Relaxed point defects in ZnMg4O5 (R-3m)

Each is one defect in a periodic cell, named by the atoms that it adds and removes. Nearby atoms may have rearranged, and its site needn't be the most stable one. Unless it was free, the lattice is the bulk crystal's, which may come from another functional.

O in place of one Zn atom (Mg48O61Zn11, charge -4), loosely relaxed in r2SCAN:
120
Lattice="8.951 5.1678 0 0 10.3357 0 0 3.4452 12.1638" pbc="T T T"
Zn 1.661 2.796 0.027
Zn 2.431 10.444 0.173
O 0.003 3.455 1.317
O 3.017 3.469 1.321
O 1.496 5.975 1.277
O 4.457 6.021 1.289
O 2.957 8.554 1.292
O 5.882 8.645 1.328
O 4.524 11.231 1.306
O 7.458 11.165 1.279
O 5.975 13.776 1.272
O 7.348 6.033 1.377
O 8.947 13.639 1.352
O 1.743 11.054 1.92
Mg 0.091 1.61 2.336
Mg 4.507 4.323 2.439
Mg 2.981 6.864 2.445
Mg 5.949 6.925 2.432
Mg 7.432 9.411 2.408
Mg 4.416 9.503 2.435
Mg 6.007 12.039 2.431
Mg 8.941 11.985 2.446
Mg 7.502 14.639 2.394
Mg 1.484 4.283 2.484
Mg 1.444 9.333 2.518
Mg 3.104 12.103 2.548
O 0 5.159 3.689
O 2.983 5.164 3.689
O 5.949 5.151 3.679
O 1.496 7.702 3.707
O 4.47 7.717 3.69
O 7.453 7.744 3.681
O 5.989 10.328 3.684
O 4.5 12.94 3.688
O 7.451 12.893 3.675
O 8.903 15.435 3.732
O 1.516 2.643 3.756
O 3.112 10.257 3.852
Mg 7.455 6.02 4.837
Mg 1.514 11.181 4.82
Mg 5.961 13.781 4.849
Mg 2.978 3.453 4.916
Mg 1.483 6.011 4.9
Mg 4.472 6.014 4.873
Mg 3.008 8.586 4.9
Mg 5.966 8.601 4.854
Mg 8.945 8.595 4.873
Mg 4.499 11.181 4.897
Mg 7.457 11.177 4.872
Mg 8.929 13.76 4.879
O 5.926 12.075 6.028
O 1.475 4.318 6.12
O 4.463 4.311 6.079
O 2.984 6.883 6.087
O 5.961 6.875 6.07
O 4.491 9.442 6.114
O 1.484 9.453 6.083
O 7.445 9.452 6.068
O 2.983 12.058 6.094
O 8.942 12.068 6.064
O 7.434 14.637 6.072
O 8.942 17.21 6.07
Mg 7.406 12.946 7.246
Mg 4.463 7.736 7.291
Mg 7.449 7.726 7.271
Mg 1.483 7.757 7.279
Mg 2.964 10.339 7.286
Mg 5.925 10.336 7.26
Mg 1.486 12.928 7.343
Mg 4.474 12.912 7.307
Mg 5.943 15.499 7.285
Mg 8.943 15.518 7.278
Mg 2.949 5.147 7.354
Mg 8.91 10.347 7.374
O 7.311 11.281 8.266
O 4.469 6.034 8.467
O 1.491 6.092 8.46
O 2.962 8.613 8.484
O 5.913 8.58 8.454
O 8.899 8.563 8.467
O 1.477 11.173 8.462
O 4.446 11.168 8.469
O 3.016 13.757 8.464
O 5.951 13.81 8.464
O 8.94 13.829 8.451
O 7.433 16.354 8.465
Mg 8.919 12.226 9.63
Mg 5.905 6.848 9.714
Mg 2.965 6.871 9.696
Mg 7.305 9.349 9.651
Mg 1.482 9.524 9.722
Mg 4.423 9.46 9.714
Mg 3.033 12.067 9.716
Mg 4.445 14.579 9.743
Mg 7.42 14.691 9.708
Mg 6.063 11.995 9.753
Mg 8.94 17.263 9.758
Mg 1.24 4.36 10.064
O 8.514 10.575 10.279
O 3.086 5.207 10.827
O 7.341 7.684 10.813
O 1.576 12.772 10.783
O 4.556 12.86 10.84
O 7.457 13.052 10.842
O 4.426 7.737 10.891
O 1.486 7.789 10.868
O 2.969 10.311 10.883
O 5.859 10.255 10.869
O 5.96 15.502 10.882
O 8.938 15.511 10.876
O 0.827 4.605 12.006
Zn 6.047 8.623 12.147
Zn 7.99 10.628 12.08
Zn 4.499 16.279 12.143
Zn 7.519 16.458 12.149
Zn 3.025 8.694 12.16
Zn 1.435 11.295 12.154
Zn 4.523 11.258 12.153
Zn 5.939 13.707 12.15
Zn 8.872 13.747 12.16

O in place of one Zn atom (Mg48O61Zn11, charge +1, atomic moments summing to 0.9 μB), loosely relaxed in r2SCAN:
120
Lattice="8.951 5.1678 0 0 10.3357 0 0 3.4452 12.1638" pbc="T T T"
O 0.25 0.437 0.002
Zn 1.614 2.785 0
Zn 3.03 5.234 0.001
Zn 1.425 7.827 0.003
Zn 5.979 10.37 0.003
Zn 8.938 10.375 0.01
Zn 7.528 13.048 -0.001
Zn 7.36 7.794 0.089
O 1.214 11.173 0.979
O 2.943 8.65 1.249
O 8.94 8.588 1.248
O 2.981 3.422 1.302
O 1.493 5.994 1.254
O 4.448 6.05 1.277
O 7.334 6.105 1.344
O 5.915 8.648 1.282
O 4.397 11.215 1.262
O 7.43 11.177 1.265
O 8.941 13.68 1.335
O 5.955 13.786 1.274
Mg 1.426 9.393 2.448
Mg 4.434 9.495 2.448
Mg 7.469 14.65 2.416
Mg 1.477 4.31 2.464
Mg 4.487 4.337 2.456
Mg 2.95 6.886 2.452
Mg 5.892 6.914 2.496
Mg 8.84 6.922 2.478
Mg 7.427 9.491 2.468
Mg 8.928 12.029 2.463
Mg 3.08 12.126 2.537
Mg 5.982 12.071 2.455
O 1.48 2.557 3.612
O 2.928 10.364 3.599
O 8.943 15.518 3.624
O 2.97 5.158 3.672
O 5.95 5.179 3.678
O 1.482 7.734 3.678
O 4.438 7.766 3.668
O 7.426 7.778 3.683
O 5.94 10.347 3.668
O 8.936 10.322 3.671
O 4.488 12.935 3.685
O 7.448 12.914 3.681
Mg 2.985 3.456 4.893
Mg 1.48 6.023 4.884
Mg 4.457 6.027 4.886
Mg 7.437 6.03 4.874
Mg 2.964 8.608 4.867
Mg 5.946 8.622 4.885
Mg 8.933 8.616 4.887
Mg 1.475 11.195 4.851
Mg 4.482 11.2 4.889
Mg 7.45 11.2 4.887
Mg 5.971 13.787 4.872
Mg 8.935 13.775 4.87
O 1.486 4.297 6.091
O 2.969 6.879 6.097
O 5.952 6.891 6.083
O 8.946 6.894 6.072
O 1.485 9.477 6.059
O 4.456 9.476 6.069
O 7.451 9.477 6.101
O 2.981 12.054 6.065
O 5.974 12.051 6.103
O 8.947 12.051 6.104
O 4.477 14.64 6.09
O 7.458 14.646 6.07
Mg -0.001 5.154 7.314
Mg 2.988 5.157 7.294
Mg 4.466 7.746 7.287
Mg 7.45 7.738 7.29
Mg 1.496 7.761 7.274
Mg 2.981 10.325 7.275
Mg 5.964 10.323 7.298
Mg 1.494 12.903 7.286
Mg 4.491 12.912 7.286
Mg 7.457 12.93 7.279
Mg 5.972 15.5 7.286
Mg 8.948 15.511 7.282
O 0.007 3.446 8.535
O 4.467 6.013 8.504
O 0.005 8.634 8.479
O 2.976 8.601 8.494
O 5.949 8.602 8.487
O 1.503 11.19 8.479
O 4.498 11.178 8.496
O 3.014 13.765 8.485
O 5.989 13.766 8.503
O 7.458 16.357 8.484
O 1.468 6.003 8.557
O 7.505 11.166 8.565
Mg 0.007 7.01 9.627
Mg 1.565 4.226 9.689
Mg 2.99 6.88 9.704
Mg 5.949 6.86 9.702
Mg 4.483 9.447 9.712
Mg 7.417 9.381 9.714
Mg 1.508 9.501 9.706
Mg 3.035 12.007 9.668
Mg 6.001 12.036 9.718
Mg 4.502 14.626 9.699
Mg 7.461 14.663 9.712
Mg 8.947 17.238 9.745
O 7.376 7.695 10.824
O 1.611 12.848 10.818
O 2.966 5.143 10.918
O 1.473 7.737 10.863
O 4.446 7.737 10.911
O 0.008 10.327 10.889
O 3.013 10.321 10.886
O 6.017 10.321 10.912
O 4.527 12.894 10.883
O 7.511 12.864 10.902
O 5.964 15.47 10.899
O 0.114 4.921 11.183
Zn 3.059 13.712 12.071
Zn 6.081 8.593 12.157
Zn 4.467 11.169 12.161
Zn 4.527 16.37 12.151

O in place of one Zn atom (Mg48O61Zn11, charge -1, atomic moments summing to 0.9 μB), loosely relaxed in r2SCAN:
120
Lattice="8.951 5.1678 0 0 10.3357 0 0 3.4452 12.1638" pbc="T T T"
Zn 3 5.197 0.016
Zn 4.426 7.75 0.005
Zn 1.408 7.872 0.009
Zn 8.949 10.339 0.035
Zn 5.946 10.364 0.015
Zn 4.521 12.917 0.005
Zn 7.536 13.043 0.009
Zn 1.594 2.613 0.145
Zn 7.351 7.779 0.144
O 3.012 3.474 1.3
O 1.496 6.017 1.274
O 4.456 6.056 1.277
O 2.971 8.627 1.275
O 5.935 8.641 1.3
O 8.949 8.657 1.334
O 4.492 11.225 1.278
O 7.45 11.186 1.274
O 8.949 13.695 1.339
O 5.976 13.796 1.274
O 7.338 6.09 1.392
O 1.609 11.258 1.391
Mg 4.495 4.335 2.447
Mg 2.959 6.899 2.446
Mg 8.949 6.874 2.422
Mg 1.451 9.487 2.409
Mg 4.452 9.503 2.447
Mg 5.988 12.068 2.446
Mg 7.496 14.655 2.408
Mg 1.492 4.318 2.483
Mg 5.917 6.908 2.496
Mg 7.454 9.486 2.482
Mg 8.949 12.045 2.459
Mg 3.029 12.076 2.496
O 1.498 2.595 3.695
O 2.983 5.17 3.68
O 5.954 5.165 3.687
O 1.496 7.744 3.684
O 4.46 7.758 3.676
O 7.449 7.762 3.694
O 2.994 10.333 3.686
O 5.964 10.339 3.68
O 8.948 10.344 3.689
O 4.485 12.925 3.676
O 7.451 12.912 3.684
O 8.948 15.502 3.662
Mg 2.986 3.441 4.882
Mg 1.487 6.024 4.882
Mg 4.469 6.021 4.88
Mg 7.456 6.018 4.862
Mg 2.977 8.61 4.866
Mg 5.962 8.608 4.88
Mg 8.948 8.604 4.874
Mg 1.491 11.184 4.861
Mg 4.477 11.189 4.88
Mg 7.459 11.192 4.883
Mg 5.969 13.777 4.866
Mg 8.949 13.774 4.862
O 1.495 4.291 6.088
O 2.984 6.877 6.084
O 5.959 6.872 6.085
O 1.488 9.455 6.083
O 4.472 9.46 6.088
O 7.45 9.459 6.087
O 2.986 12.039 6.085
O 5.962 12.045 6.084
O 8.949 12.053 6.091
O 4.476 14.629 6.089
O 7.457 14.623 6.082
O 8.949 17.201 6.066
Mg 2.986 5.15 7.29
Mg 1.498 7.736 7.288
Mg 4.464 7.728 7.293
Mg 7.458 7.706 7.278
Mg 2.98 10.309 7.295
Mg 5.959 10.319 7.291
Mg 8.948 10.31 7.292
Mg 1.488 12.874 7.279
Mg 4.482 12.896 7.293
Mg 7.448 12.904 7.287
Mg 5.968 15.478 7.295
Mg 8.948 15.49 7.295
O 8.948 8.549 8.442
O 1.497 6.008 8.475
O 4.465 5.994 8.504
O 2.974 8.584 8.51
O 5.934 8.579 8.472
O 1.497 11.155 8.485
O 4.48 11.163 8.504
O 7.448 11.176 8.475
O 3.012 13.747 8.473
O 5.971 13.752 8.509
O 8.948 13.773 8.499
O 7.449 16.323 8.486
Mg 1.56 4.179 9.654
Mg 5.935 6.834 9.711
Mg 2.961 6.851 9.732
Mg 7.385 9.347 9.653
Mg 4.472 9.43 9.736
Mg 1.495 9.467 9.736
Mg 3.009 12.002 9.712
Mg 5.983 12.019 9.732
Mg 8.948 12.122 9.662
Mg 4.474 14.597 9.737
Mg 7.45 14.635 9.736
Mg 8.949 17.24 9.757
O 8.949 10.29 10.447
O 7.365 7.677 10.807
O 1.58 12.845 10.809
O 2.942 5.135 10.902
O 1.465 7.685 10.923
O 4.445 7.712 10.904
O 2.994 10.292 10.895
O 6.003 10.303 10.901
O 4.499 12.881 10.905
O 7.479 12.852 10.922
O 5.951 15.461 10.895
O 8.947 15.478 10.895
O 8.948 9.99 11.798
Zn 6.129 8.611 12.161
Zn 2.816 13.78 12.162

O in place of one Zn atom (Mg48O61Zn11, charge -3, atomic moments summing to 0.9 μB), loosely relaxed in r2SCAN:
120
Lattice="8.951 5.1678 0 0 10.3357 0 0 3.4452 12.1638" pbc="T T T"
Zn 1.609 2.779 0.017
Zn 3.023 5.235 0.002
Zn 4.494 7.79 0
Zn 1.432 7.858 0.009
Zn 5.943 10.29 0
Zn 8.89 10.335 0.003
Zn 2.608 10.406 0.066
O 3.004 3.454 1.302
O 1.493 5.983 1.273
O 4.453 6.018 1.285
O 2.976 8.555 1.288
O 5.92 8.627 1.295
O 8.94 8.64 1.303
O 4.525 11.222 1.295
O 7.457 11.175 1.278
O 5.969 13.775 1.278
O 7.32 6.05 1.367
O 8.948 13.654 1.351
O 1.754 11.067 1.711
Mg 0.071 1.598 2.271
Mg 4.499 4.32 2.441
Mg 2.976 6.863 2.443
Mg 5.941 6.916 2.449
Mg 7.436 9.425 2.424
Mg 4.438 9.492 2.428
Mg 6.003 12.046 2.436
Mg 7.496 14.65 2.392
Mg 1.483 4.285 2.475
Mg 1.464 9.369 2.488
Mg 8.942 12.002 2.451
Mg 3.083 12.081 2.535
O 1.513 2.609 3.717
O 2.981 5.157 3.685
O 5.944 5.152 3.688
O 1.498 7.713 3.699
O 4.467 7.729 3.684
O 7.447 7.75 3.684
O 5.976 10.328 3.681
O 8.949 10.326 3.684
O 4.494 12.929 3.689
O 7.452 12.898 3.682
O 8.929 15.46 3.697
O 3.064 10.285 3.792
Mg 7.456 6.022 4.834
Mg 1.499 11.184 4.84
Mg 2.976 3.445 4.901
Mg 1.485 6.013 4.89
Mg 4.47 6.016 4.878
Mg 2.997 8.596 4.888
Mg 5.966 8.602 4.862
Mg 8.944 8.588 4.858
Mg 4.49 11.179 4.894
Mg 7.457 11.179 4.872
Mg 5.965 13.779 4.856
Mg 8.935 13.766 4.87
O 1.479 4.306 6.102
O 4.463 4.302 6.087
O 2.984 6.883 6.086
O 5.958 6.878 6.08
O 1.484 9.457 6.083
O 4.484 9.452 6.105
O 7.448 9.458 6.077
O 2.982 12.055 6.095
O 5.94 12.064 6.055
O 8.943 12.06 6.072
O 7.443 14.634 6.075
O 8.944 17.207 6.069
Mg 2.957 5.148 7.334
Mg 4.465 7.739 7.295
Mg 7.451 7.726 7.278
Mg 1.486 7.753 7.28
Mg 2.97 10.332 7.29
Mg 5.944 10.335 7.278
Mg 8.928 10.334 7.337
Mg 1.483 12.917 7.326
Mg 4.466 12.914 7.304
Mg 7.423 12.928 7.262
Mg 5.95 15.495 7.289
Mg 8.941 15.509 7.286
O 7.365 11.248 8.361
O 4.463 6.023 8.486
O 1.495 6.068 8.457
O 2.969 8.609 8.489
O 5.928 8.593 8.469
O 8.916 8.569 8.467
O 1.482 11.171 8.471
O 4.459 11.178 8.484
O 2.991 13.766 8.481
O 5.952 13.79 8.479
O 8.937 13.811 8.467
O 7.437 16.347 8.472
Mg 8.916 12.169 9.627
Mg 2.961 6.87 9.702
Mg 5.919 6.851 9.714
Mg 7.366 9.386 9.672
Mg 1.485 9.506 9.724
Mg 4.448 9.455 9.726
Mg 3.017 12.049 9.713
Mg 6.004 12.031 9.737
Mg 4.443 14.595 9.741
Mg 7.425 14.67 9.723
Mg 8.937 17.259 9.764
Mg 1.325 4.307 9.939
O 8.671 10.509 10.427
O 7.347 7.684 10.811
O 1.58 12.8 10.798
O 3.019 5.17 10.866
O 4.432 7.729 10.894
O 1.482 7.772 10.872
O 2.979 10.309 10.884
O 5.911 10.296 10.88
O 4.511 12.884 10.871
O 7.452 12.984 10.868
O 5.947 15.49 10.886
O 8.939 15.502 10.883
O 0.662 4.593 12.125
Zn 7.726 10.889 12.099
Zn 6.084 8.615 12.157
Zn 4.502 16.315 12.161
Zn 7.521 16.473 12.161

Mg in place of one O atom (Mg49O59Zn12, charge +2), loosely relaxed in r2SCAN:
120
Lattice="8.951 5.1678 0 0 10.3357 0 0 3.4452 12.1638" pbc="T T T"
Zn 4.354 2.612 0
Zn 0 10.302 -0.001
Zn 6.012 10.354 0.006
Mg 8.912 12.043 0.217
O 2.932 3.449 1.245
O 1.437 6.039 1.241
O 7.433 5.985 1.244
O 4.438 6.061 1.248
O 6.002 8.613 1.248
O 1.498 11.153 1.249
O 4.491 11.226 1.245
O 8.927 13.733 1.245
O 8.944 8.53 1.317
O 3.037 8.645 1.301
O 7.478 11.213 1.27
O 5.889 13.818 1.321
Mg 1.478 4.293 2.473
Mg 4.446 4.318 2.475
Mg 2.981 6.901 2.467
Mg 5.962 6.889 2.483
Mg 8.945 6.859 2.474
Mg 1.495 9.469 2.467
Mg 4.493 9.484 2.47
Mg 7.46 9.465 2.47
Mg 2.978 12.053 2.482
Mg 5.957 12.064 2.471
Mg 7.44 14.638 2.475
Mg 8.94 12.058 2.637
O 2.971 5.171 3.639
O 5.969 10.337 3.645
O 8.946 15.492 3.646
O 1.487 2.569 3.657
O 5.956 5.171 3.658
O 7.456 7.738 3.657
O 1.494 7.755 3.665
O 4.479 7.754 3.655
O 2.985 10.336 3.655
O 8.947 10.326 3.672
O 4.461 12.92 3.657
O 7.446 12.924 3.676
Mg 2.977 3.438 4.868
Mg 1.505 6.02 4.889
Mg 4.477 6.031 4.868
Mg 7.453 6.027 4.876
Mg 2.989 8.617 4.866
Mg 5.97 8.608 4.869
Mg 8.948 8.602 4.868
Mg 1.492 11.193 4.874
Mg 4.47 11.197 4.868
Mg 7.441 11.188 4.891
Mg 5.957 13.783 4.87
Mg 8.947 13.798 4.894
O 1.494 4.303 6.066
O 4.471 4.306 6.064
O 0 6.895 6.072
O 2.988 6.889 6.065
O 5.971 6.888 6.077
O 1.491 9.476 6.079
O 4.478 9.474 6.063
O 7.458 9.472 6.068
O 0 12.053 6.077
O 2.979 12.054 6.076
O 5.963 12.057 6.069
O 7.459 14.645 6.082
Mg 0.003 5.164 7.252
Mg 2.989 5.166 7.261
Mg 1.503 7.751 7.261
Mg 4.476 7.754 7.25
Mg 7.463 7.759 7.261
Mg 0.001 10.339 7.284
Mg 2.991 10.331 7.259
Mg 5.967 10.334 7.262
Mg 1.492 12.925 7.26
Mg 4.478 12.92 7.253
Mg 7.452 12.918 7.262
Mg 5.964 15.498 7.26
O 0.005 3.462 8.481
O 1.499 6.025 8.472
O 4.478 6.028 8.477
O 0.004 8.622 8.511
O 3.003 8.606 8.48
O 5.969 8.617 8.476
O 1.489 11.194 8.513
O 4.483 11.197 8.475
O 7.462 11.195 8.477
O 2.991 13.783 8.475
O 5.959 13.773 8.485
O 7.471 16.362 8.514
Mg 0.008 6.86 9.61
Mg 5.947 6.907 9.611
Mg 3.017 12.075 9.615
Mg 1.5 4.32 9.662
Mg 3.003 6.881 9.661
Mg 1.547 9.45 9.654
Mg 4.494 9.47 9.662
Mg 7.464 9.491 9.665
Mg 0.007 12.115 9.656
Mg 5.962 12.051 9.667
Mg 4.47 14.635 9.667
Mg 7.418 14.616 9.656
O 1.545 7.72 10.836
O 7.46 7.806 10.843
O 3.041 10.323 10.849
O 0.011 5.191 10.899
O 2.992 5.165 10.862
O 4.503 7.742 10.899
O 5.974 10.339 10.863
O 4.471 12.914 10.896
O 7.443 12.892 10.859
O 1.511 12.969 10.853
O 5.936 15.493 10.858
Zn 0.044 8.04 12.032
Zn 1.944 11.45 12.027
Zn 6.972 16.68 12.036
Zn 1.539 5.891 12.158
Zn 2.957 8.629 12.159
Zn 5.866 8.72 12.162
Zn 7.428 11.079 12.16
Zn 4.593 11.235 12.154
Zn 3.069 13.857 12.155

Mg in place of one O atom (Mg49O59Zn12, charge +4), loosely relaxed in r2SCAN:
120
Lattice="8.951 5.1678 0 0 10.3357 0 0 3.4452 12.1638" pbc="T T T"
Zn 1.644 2.297 0.006
Zn 5.792 5.445 0.009
Zn 1.644 7.839 0.013
Zn 4.415 2.605 0.068
Zn 7.452 7.68 0.066
Zn 5.953 10.32 0.095
O 1.169 6.023 0.941
O 8.779 13.518 0.958
O 2.853 3.44 1.219
O 7.387 5.917 1.224
O 5.94 8.553 1.245
O 4.41 11.2 1.245
O 4.354 6.046 1.262
O 2.962 8.6 1.278
O 1.444 11.082 1.262
O 8.871 8.457 1.39
O 5.794 13.786 1.393
O 7.288 11.098 1.463
Mg 1.434 4.223 2.532
Mg 4.391 4.316 2.504
Mg 8.916 6.811 2.508
Mg 2.981 6.909 2.501
Mg 5.929 6.881 2.507
Mg 7.409 9.427 2.519
Mg 1.503 9.461 2.503
Mg 4.464 9.468 2.497
Mg 2.954 12.026 2.505
Mg 5.901 12.037 2.52
Mg 8.851 12.002 2.517
Mg 7.362 14.629 2.535
O 2.919 5.17 3.608
O 1.446 7.724 3.583
O 8.919 15.445 3.622
O 1.472 2.535 3.669
O 5.918 5.173 3.674
O 4.451 7.743 3.659
O 7.429 7.71 3.674
O 2.962 10.315 3.661
O 5.917 10.308 3.698
O 8.941 10.307 3.661
O 4.422 12.912 3.673
O 7.427 12.925 3.671
Mg 2.97 3.43 4.879
Mg 1.478 6.016 4.857
Mg 4.463 6.032 4.878
Mg 7.44 6.025 4.889
Mg 2.991 8.613 4.878
Mg 5.954 8.611 4.884
Mg 8.939 8.596 4.88
Mg 1.49 11.184 4.883
Mg 4.465 11.186 4.885
Mg 7.436 11.183 4.875
Mg 5.939 13.777 4.882
Mg 8.935 13.769 4.869
O 1.506 4.31 6.053
O 4.468 4.312 6.074
O 0.009 6.897 6.067
O 2.993 6.887 6.053
O 5.973 6.895 6.089
O 1.5 9.47 6.066
O 4.484 9.476 6.075
O 7.468 9.489 6.074
O 0.009 12.054 6.079
O 2.982 12.051 6.089
O 5.967 12.065 6.082
O 7.458 14.647 6.085
Mg 0.031 5.191 7.242
Mg 2.997 5.172 7.247
Mg 1.531 7.743 7.228
Mg 7.475 7.789 7.238
Mg 3.027 10.341 7.237
Mg 1.521 12.949 7.233
Mg 7.472 12.914 7.228
Mg 5.965 15.518 7.234
Mg 4.512 7.765 7.252
Mg 0.027 10.347 7.25
Mg 5.981 10.348 7.254
Mg 4.477 12.921 7.256
O 0.052 3.529 8.447
O 3.081 8.609 8.449
O 1.549 6.05 8.471
O 4.558 6.019 8.524
O 0.057 8.669 8.502
O 6.016 8.651 8.48
O 1.491 11.191 8.542
O 4.49 11.21 8.497
O 7.495 11.277 8.523
O 3.001 13.784 8.494
O 5.97 13.785 8.496
O 7.539 16.383 8.507
Mg 1.681 9.424 9.538
Mg 0.056 12.243 9.537
Mg 7.419 14.617 9.495
Mg 1.542 4.353 9.643
Mg 0.088 6.936 9.628
Mg 3.088 6.876 9.646
Mg 6.053 6.941 9.632
Mg 4.543 9.492 9.645
Mg 7.503 9.572 9.645
Mg 5.956 12.069 9.645
Mg 4.477 14.624 9.645
Mg 3.011 12.071 9.662
O 1.676 7.794 10.728
O 7.595 7.889 10.728
O 3.095 5.158 10.877
O 0.073 5.274 10.924
O 4.606 7.757 10.928
O 2.981 10.361 10.88
O 6.019 10.436 10.878
O 1.514 12.896 10.881
O 4.571 12.974 10.896
O 7.778 13.28 11.005
O 6.442 15.6 11.008
Zn 0.015 3.462 12.12
Zn 3.006 8.619 12.117
Mg 8.206 15.079 12.126
Zn 0.433 7.851 12.152
Zn 4.474 11.269 12.156
Zn 3.043 13.743 12.156
Zn 7.014 17.13 12.153

Mg in place of one O atom (Mg49O59Zn12, charge -2), loosely relaxed in r2SCAN:
120
Lattice="8.951 5.1678 0 0 10.3357 0 0 3.4452 12.1638" pbc="T T T"
Zn 2.679 5.334 0.043
Zn 0.001 10.029 0.042
Zn 6.281 10.506 0.045
Mg 8.949 12.039 0.396
O 6.008 8.629 1.248
O 2.941 3.456 1.251
O 7.444 5.995 1.255
O 4.448 6.062 1.253
O 8.949 8.52 1.282
O 3.052 8.659 1.27
O 1.497 11.158 1.252
O 4.496 11.231 1.256
O 5.894 13.826 1.274
O 1.474 6.047 1.599
O 7.473 11.219 1.611
O 8.947 13.772 1.581
Mg 4.432 4.332 2.416
Mg 8.948 6.842 2.426
Mg 5.968 6.893 2.429
Mg 4.515 9.501 2.413
Mg 2.976 12.058 2.429
Mg 1.456 4.292 2.462
Mg 2.985 6.931 2.461
Mg 1.52 9.458 2.466
Mg 7.492 9.46 2.464
Mg 5.96 12.098 2.465
Mg 7.429 14.629 2.467
Mg 8.95 12.071 2.745
O 1.491 2.572 3.664
O 3.015 5.15 3.7
O 5.964 5.175 3.663
O 7.457 7.741 3.664
O 4.486 7.755 3.656
O 2.985 10.344 3.663
O 5.933 10.318 3.701
O 4.462 12.921 3.659
O 8.95 15.54 3.716
O 0 5.136 3.782
O 1.519 7.779 3.784
O 7.431 12.947 3.786
Mg 2.984 3.438 4.85
Mg 5.965 8.607 4.85
Mg -0.001 3.429 4.871
Mg 1.526 6.015 4.895
Mg 4.486 6.025 4.85
Mg 7.46 6.033 4.871
Mg 2.992 8.623 4.871
Mg 0 8.657 4.92
Mg 1.489 11.201 4.871
Mg 4.464 11.192 4.852
Mg 7.426 11.183 4.896
Mg 5.959 13.791 4.872
O 0 1.727 6.091
O 1.503 4.29 6.067
O 0.001 6.902 6.093
O 3.001 6.887 6.066
O 5.977 6.885 6.064
O 1.491 9.494 6.11
O 4.464 9.467 6.054
O 7.447 9.457 6.066
O 2.974 12.052 6.064
O 5.951 12.054 6.066
O 4.487 14.636 6.052
O 7.461 14.662 6.11
Mg 0 5.159 7.238
Mg 2.996 5.16 7.244
Mg 4.475 7.748 7.239
Mg 5.958 10.326 7.245
Mg 4.478 12.917 7.237
Mg 1.504 7.757 7.286
Mg 7.468 7.755 7.284
Mg 0 10.345 7.34
Mg 2.982 10.323 7.286
Mg 1.484 12.923 7.284
Mg 7.448 12.924 7.286
Mg 5.97 15.491 7.284
O 0.001 3.464 8.448
O 1.497 6.011 8.413
O 4.473 6.027 8.415
O 3.004 8.598 8.447
O 5.959 8.61 8.417
O 4.481 11.196 8.414
O 7.456 11.178 8.41
O 2.995 13.78 8.412
O 5.95 13.766 8.446
O 0.001 8.627 8.519
O 1.484 11.194 8.514
O 7.469 16.361 8.514
Mg 0 6.852 9.604
Mg 5.947 6.898 9.614
Mg 3.008 12.069 9.61
Mg 1.481 4.375 9.655
Mg 3.056 6.86 9.655
Mg 4.529 9.418 9.657
Mg 7.472 9.541 9.657
Mg 5.896 12.026 9.653
Mg 4.424 14.586 9.656
Mg 1.551 9.436 9.792
Mg 0.001 12.123 9.795
Mg 7.403 14.602 9.792
O 1.626 7.565 10.749
O 7.328 12.719 10.741
O 0.002 5.208 10.83
O 2.987 5.163 10.834
O 4.521 7.718 10.828
O 7.378 7.954 10.767
O 3.204 10.302 10.758
O 5.964 10.327 10.834
O 4.432 12.886 10.824
O 1.584 13.129 10.761
O 5.748 15.468 10.759
Zn 1.85 11.415 11.84
Zn 8.944 13.337 11.838
Zn 7.083 16.581 11.857
Zn 1.492 5.913 12.118
Zn 4.372 6.082 12.118
Zn 5.856 8.672 12.118
Zn 7.458 11.078 12.114
Zn 4.571 11.254 12.115
Zn 3.095 13.837 12.116
